Relaxed crystal structures

InGe2SbTe5 (P3m1), relaxed in r2SCAN+rVV10:
{"group": "P3m1", "cell": {"a": 4.239, "c": 17.017}, "sites": [["Te", "1a", 0, 0, 0], ["In", "1b", "1/3", "2/3", 0.089], ["Te", "1c", "2/3", "1/3", 0.2034], ["Ge", "1a", 0, 0, 0.3033], ["Te", "1b", "1/3", "2/3", 0.4007], ["Ge", "1c", "2/3", "1/3", 0.5035], ["Te", "1a", 0, 0, 0.5991], ["Sb", "1b", "1/3", "2/3", 0.7204], ["Te", "1c", "2/3", "1/3", 0.82]]}
